Relaxed structures: VCuBr2F

In VCuBr2F, every Br atom was replaced by Cl or I. Each began in the structure of VCuBr2F, and the atoms and the lattice relaxed within its symmetry.

VCuCl2F (P2/m), spin-polarized, not the ground state, unstable to distortion according to a learned potential, relaxed in r2SCAN (VASP):
{"group": "P2/m", "cell": {"a": 4.018, "b": 3.474, "c": 6.676, "beta": 105.07}, "sites": [["Cl", "2m", 0.3575, 0, 0.7144], ["Cu", "1h", 0.5, 0.5, 0.5], ["F", "1b", 0, 0.5, 0], ["V", "1e", 0.5, 0.5, 0]]}

VCuCl2F (P2/m), spin-polarized, not the ground state, unstable to distortion according to a learned potential, relaxed in PBEsol (GPAW):
{"group": "P2/m", "cell": {"a": 3.961, "b": 3.44, "c": 6.574, "beta": 104.51}, "sites": [["Cl", "2m", 0.36, 0, 0.717], ["Cu", "1h", 0.5, 0.5, 0.5], ["F", "1b", 0, 0.5, 0], ["V", "1e", 0.5, 0.5, 0]]}

VCuCl2F (P2/m), spin-polarized, not the ground state, unstable to distortion according to a learned potential, relaxed in LDA (CP2K):
{"group": "P2/m", "cell": {"a": 3.868, "b": 3.391, "c": 6.483, "beta": 104.89}, "sites": [["Cl", "2m", 0.3494, 0, 0.7157], ["Cu", "1h", 0.5, 0.5, 0.5], ["F", "1b", 0, 0.5, 0], ["V", "1e", 0.5, 0.5, 0]]}

VCuI2F (P2/m), spin-polarized, unstable to distortion according to a learned potential, relaxed in r2SCAN (VASP):
{"group": "P2/m", "cell": {"a": 4.066, "b": 3.899, "c": 7.786, "beta": 101.15}, "sites": [["Cu", "1h", 0.5, 0.5, 0.5], ["F", "1b", 0, 0.5, 0], ["I", "2m", 0.3609, 0, 0.7201], ["V", "1e", 0.5, 0.5, 0]]}

VCuI2F (P2/m), spin-polarized, unstable to distortion according to a learned potential, relaxed in PBEsol (GPAW):
{"group": "P2/m", "cell": {"a": 3.953, "b": 3.862, "c": 7.669, "beta": 102.14}, "sites": [["Cu", "1h", 0.5, 0.5, 0.5], ["F", "1b", 0, 0.5, 0], ["I", "2m", 0.3677, 0, 0.723], ["V", "1e", 0.5, 0.5, 0]]}

VCuI2F (P2/m), spin-polarized, unstable to distortion according to a learned potential, relaxed in LDA (CP2K):
{"group": "P2/m", "cell": {"a": 3.87, "b": 3.841, "c": 7.614, "beta": 102.09}, "sites": [["Cu", "1h", 0.5, 0.5, 0.5], ["F", "1b", 0, 0.5, 0], ["I", "2m", 0.3657, 0, 0.7246], ["V", "1e", 0.5, 0.5, 0]]}

VCuI2F (P2/m), held on the lattice of VCuBr2F, spin-polarized, relaxed in r2SCAN (VASP):
{"group": "P2/m", "cell": {"a": 4.023, "b": 3.646, "c": 7.161, "beta": 103.2}, "sites": [["Cu", "1h", 0.5, 0.5, 0.5], ["F", "1b", 0, 0.5, 0], ["I", "2m", 0.2987, 0, 0.7148], ["V", "1e", 0.5, 0.5, 0]]}

VCuI2F (P2/m), held on the lattice of VCuBr2F, spin-polarized, relaxed in PBEsol (GPAW):
{"group": "P2/m", "cell": {"a": 3.942, "b": 3.599, "c": 7.101, "beta": 103.27}, "sites": [["Cu", "1h", 0.5, 0.5, 0.5], ["F", "1b", 0, 0.5, 0], ["I", "2m", 0.2884, 0, 0.7161], ["V", "1e", 0.5, 0.5, 0]]}

VCuI2F (P2/m), held on the lattice of VCuBr2F, spin-polarized, relaxed in LDA (CP2K):
{"group": "P2/m", "cell": {"a": 3.852, "b": 3.574, "c": 7.01, "beta": 103.37}, "sites": [["Cu", "1h", 0.5, 0.5, 0.5], ["F", "1b", 0, 0.5, 0], ["I", "2m", 0.2875, 0, 0.7176], ["V", "1e", 0.5, 0.5, 0]]}
